Relaxed structures from a DFT study of HNEt2 adsorbed on bare α-Al2O3(0001)

They can include metastable forms and reference structures, such as a clean host or a free molecule. Learned potentials proposed many of the starting structures, and made any amorphous part.

A slab (Al56C4H11NO84), relaxed in r2SCAN+rVV10 with the first 35 atoms held:
156
Lattice="12.5758 0 0 -6.2879 10.891 0 0 0 28" pbc="T T F"
Al 0.001 0 5
Al 8.085 1.556 5
Al 3.594 3.112 5
Al -0.897 4.668 5
Al 7.187 6.224 5
Al 2.696 7.78 5
Al -1.796 9.335 5
O 11.002 0.59 5.137
O 1.299 1.069 5.137
O 3.871 1.453 5.137
O 6.511 2.146 5.137
O 9.383 2.625 5.137
O -0.621 3.009 5.137
O 2.019 3.702 5.137
O 4.892 4.181 5.137
O 7.464 4.565 5.137
O -2.472 5.258 5.137
O 0.401 5.737 5.137
O 2.972 6.121 5.137
O 5.612 6.814 5.137
O -4.091 7.293 5.137
O -1.519 7.677 5.137
O 1.121 8.369 5.137
O 3.994 8.848 5.137
O 6.565 9.233 5.137
O -3.37 9.925 5.137
O -0.498 10.404 5.137
O 2.074 10.789 5.137
Al 5.391 1.038 6.002
Al 0.899 2.594 6.002
Al 8.984 4.149 6.002
Al 4.492 5.705 6.002
Al 0.001 7.261 6.002
Al -4.49 8.817 6.002
Al 3.594 10.373 6.002
Al 2.695 0.521 6.284
Al 10.782 2.075 6.284
Al 6.289 3.631 6.284
Al 1.796 5.185 6.284
Al -2.694 6.741 6.284
Al 5.391 8.299 6.284
Al 0.899 9.854 6.283
O 4.277 0.06 7.284
O 6.793 0.561 7.284
O 9.592 0.934 7.283
O -0.217 1.618 7.278
O 2.302 2.115 7.277
O 5.102 2.491 7.283
O 7.868 3.174 7.284
O 10.379 3.675 7.277
O 0.611 4.048 7.278
O 3.383 4.734 7.277
O 5.895 5.23 7.282
O 8.694 5.603 7.283
O -1.113 6.285 7.283
O 1.404 6.786 7.283
O 4.205 7.16 7.284
O 6.971 7.839 7.283
O -3.087 8.339 7.285
O -0.287 8.713 7.284
O 2.48 9.398 7.283
O 4.997 9.896 7.283
O -4.777 10.262 7.276
Al 0.008 0.004 8.173
Al 8.085 1.558 8.18
Al 3.587 3.116 8.173
Al -0.899 4.66 8.176
Al 7.187 6.223 8.179
Al 2.696 7.781 8.179
Al -1.795 9.335 8.18
Al 5.387 1.04 8.578
Al 0.897 2.594 8.612
Al 8.985 4.149 8.581
Al 4.491 5.704 8.576
Al 0.001 7.256 8.577
Al -4.491 8.817 8.576
Al 3.598 10.377 8.578
O 8.38 0.103 9.485
O 11.174 0.477 9.481
O 1.115 0.955 9.451
O 3.885 1.659 9.479
O 6.679 2.03 9.484
O 9.199 2.536 9.487
O -0.628 3.227 9.454
O 2.211 3.598 9.45
O 4.709 4.097 9.486
O 7.477 4.772 9.481
O -2.306 5.142 9.485
O 0.216 5.645 9.48
O 2.989 6.325 9.487
O 5.779 6.697 9.485
O 8.299 7.205 9.486
O -1.501 7.881 9.484
O 1.29 8.252 9.483
O 3.807 8.762 9.483
O 6.585 9.433 9.486
O -3.203 9.809 9.489
O -0.686 10.317 9.484
Al 2.677 0.542 10.479
Al 10.808 2.082 10.485
Al 6.282 3.629 10.48
Al 1.787 5.158 10.473
Al -2.688 6.734 10.48
Al 5.392 8.306 10.479
Al 0.898 9.856 10.479
Al 0.01 0.031 10.753
Al 8.094 1.56 10.763
Al 3.566 3.106 10.754
Al -0.879 4.644 10.761
Al 7.187 6.222 10.763
Al 2.691 7.773 10.761
Al -1.802 9.342 10.763
O 6.968 0.45 11.621
O 9.615 1.145 11.628
O -0.368 1.553 11.604
O 2.441 2.013 11.6
O 5.098 2.701 11.625
O 7.682 3.08 11.626
O -2.011 3.558 11.64
O 0.634 4.215 11.601
O 3.19 4.633 11.631
O 6.07 5.113 11.625
O 8.707 5.809 11.625
O -1.293 6.177 11.623
O 1.571 6.661 11.623
O 4.214 7.371 11.624
O 6.781 7.745 11.624
O -2.912 8.223 11.623
O -0.279 8.925 11.622
O 2.291 9.299 11.622
O 5.177 9.797 11.619
O -4.77 10.479 11.633
O -2.205 10.866 11.63
Al 5.389 1.041 11.711
Al 8.986 4.148 11.718
Al 4.492 5.707 11.68
Al -0.005 7.262 11.701
Al -4.491 8.814 11.677
Al 3.592 10.371 11.699
Al 0.903 2.596 12.123
H 1.514 5.24 13.577
H 12.074 0.332 13.668
H 1.986 0.672 13.83
H 3.021 3.281 13.914
N 1.068 2.539 14.104
C 1.3 1.126 14.548
H 0.204 2.859 14.54
C 0.003 0.35 14.632
C 2.167 3.441 14.576
C 1.745 4.894 14.582
H 6.496 10.21 14.925
H 2.561 5.506 14.972
H 0.879 5.048 15.233
H 11.909 0.783 15.381
H 1.792 1.156 15.525
H 2.452 3.119 15.583

A slab (Al56C4H11NO84), relaxed in r2SCAN+rVV10 with the first 35 atoms held:
156
Lattice="12.5758 0 0 -6.2879 10.891 0 0 0 28" pbc="T T F"
Al 0.001 0 5
Al 8.085 1.556 5
Al 3.594 3.112 5
Al -0.897 4.668 5
Al 7.187 6.224 5
Al 2.696 7.78 5
Al -1.796 9.335 5
O 11.002 0.59 5.137
O 1.299 1.069 5.137
O 3.871 1.453 5.137
O 6.511 2.146 5.137
O 9.383 2.625 5.137
O -0.621 3.009 5.137
O 2.019 3.702 5.137
O 4.892 4.181 5.137
O 7.464 4.565 5.137
O -2.472 5.258 5.137
O 0.401 5.737 5.137
O 2.972 6.121 5.137
O 5.612 6.814 5.137
O -4.091 7.293 5.137
O -1.519 7.677 5.137
O 1.121 8.369 5.137
O 3.994 8.848 5.137
O 6.565 9.233 5.137
O -3.37 9.925 5.137
O -0.498 10.404 5.137
O 2.074 10.789 5.137
Al 5.391 1.038 6.002
Al 0.899 2.594 6.002
Al 8.984 4.149 6.002
Al 4.492 5.705 6.002
Al 0.001 7.261 6.002
Al -4.49 8.817 6.002
Al 3.594 10.373 6.002
Al 2.695 0.522 6.285
Al 10.782 2.075 6.284
Al 6.288 3.631 6.285
Al 1.797 5.184 6.284
Al -2.694 6.742 6.283
Al 5.391 8.298 6.283
Al 0.899 9.854 6.283
O 4.277 0.062 7.285
O 6.792 0.561 7.284
O 9.591 0.934 7.283
O -0.217 1.617 7.277
O 2.303 2.115 7.278
O 5.101 2.491 7.286
O 7.868 3.174 7.284
O 10.378 3.675 7.276
O 0.612 4.048 7.277
O 3.384 4.734 7.277
O 5.896 5.229 7.282
O 8.695 5.603 7.283
O -1.114 6.284 7.282
O 1.404 6.786 7.282
O 4.206 7.16 7.283
O 6.972 7.839 7.282
O -3.086 8.339 7.285
O -0.287 8.713 7.283
O 2.48 9.397 7.284
O 4.997 9.896 7.281
O -4.776 10.262 7.275
Al 0.009 0.003 8.17
Al 8.083 1.558 8.18
Al 3.587 3.116 8.179
Al -0.898 4.66 8.172
Al 7.187 6.223 8.179
Al 2.697 7.779 8.179
Al -1.795 9.336 8.181
Al 5.384 1.041 8.582
Al 0.899 2.592 8.612
Al 8.984 4.149 8.579
Al 4.492 5.703 8.577
Al 0.001 7.257 8.575
Al -4.489 8.818 8.577
Al 3.597 10.375 8.575
O -0.63 3.227 9.448
O 8.381 0.104 9.487
O 11.171 0.475 9.476
O 1.117 0.954 9.45
O 3.88 1.659 9.489
O 6.681 2.03 9.483
O 9.2 2.538 9.489
O 2.211 3.596 9.454
O 4.709 4.096 9.487
O 7.479 4.771 9.482
O -2.307 5.14 9.487
O 0.216 5.648 9.476
O 2.989 6.326 9.483
O 5.782 6.697 9.484
O 8.301 7.204 9.485
O -1.499 7.879 9.485
O 1.29 8.252 9.483
O 3.808 8.762 9.483
O 6.583 9.433 9.48
O -3.202 9.808 9.489
O -0.685 10.316 9.483
Al 2.675 0.544 10.491
Al 10.809 2.08 10.477
Al 6.28 3.628 10.48
Al 1.789 5.16 10.469
Al -2.686 6.735 10.481
Al 5.395 8.305 10.478
Al 0.898 9.856 10.48
Al 0.011 0.027 10.745
Al 8.093 1.559 10.764
Al 3.559 3.103 10.769
Al -0.877 4.645 10.752
Al 7.19 6.221 10.762
Al 2.694 7.773 10.761
Al -1.801 9.344 10.762
O 6.967 0.451 11.623
O 9.617 1.146 11.63
O -0.37 1.549 11.586
O 2.43 2.017 11.63
O 5.099 2.7 11.625
O 7.683 3.079 11.625
O -2.005 3.557 11.644
O 0.637 4.216 11.586
O 3.192 4.639 11.628
O 6.074 5.112 11.625
O 8.71 5.809 11.624
O -1.289 6.174 11.625
O 1.575 6.661 11.621
O 4.217 7.37 11.622
O 6.785 7.745 11.623
O -2.907 8.221 11.625
O -0.278 8.925 11.622
O 2.294 9.3 11.621
O 5.182 9.795 11.618
O -4.77 10.475 11.627
O -2.204 10.866 11.63
Al 5.388 1.042 11.726
Al 8.988 4.147 11.7
Al 4.498 5.707 11.688
Al -0.001 7.261 11.69
Al -4.486 8.811 11.687
Al 3.597 10.371 11.689
Al 0.884 2.6 12.13
H 0.484 0.001 13.64
H 2.004 5.022 13.577
H 11.321 1.82 13.883
H -0.419 4.483 13.919
N 0.641 2.684 14.122
C 0.111 0.31 14.616
C -0.419 1.726 14.578
H 1.512 2.401 14.572
C 0.345 4.077 14.585
C 1.589 4.937 14.58
H 1.344 5.941 14.932
H 5.604 10.513 14.905
H 0.917 0.214 15.35
H 2.347 4.528 15.256
H -0.751 2.04 15.572
H -0.077 4.013 15.593

The free adsorbate (C4H11N), relaxed in r2SCAN+rVV10:
16
C4H11N
C -2.041 -1.205 -0.088
C -0.903 -0.307 0.357
N 0.276 -0.521 -0.472
C 1.475 0.15 0.018
C 1.419 1.654 -0.194
H -2.284 -1.025 -1.136
H -1.772 -2.259 0.021
H -2.935 -1.028 0.511
H -1.206 0.739 0.263
H -0.687 -0.476 1.428
H 0.454 -1.518 -0.521
H 2.326 -0.259 -0.532
H 1.652 -0.058 1.089
H 2.362 2.115 0.103
H 1.236 1.881 -1.246
H 0.628 2.117 0.397
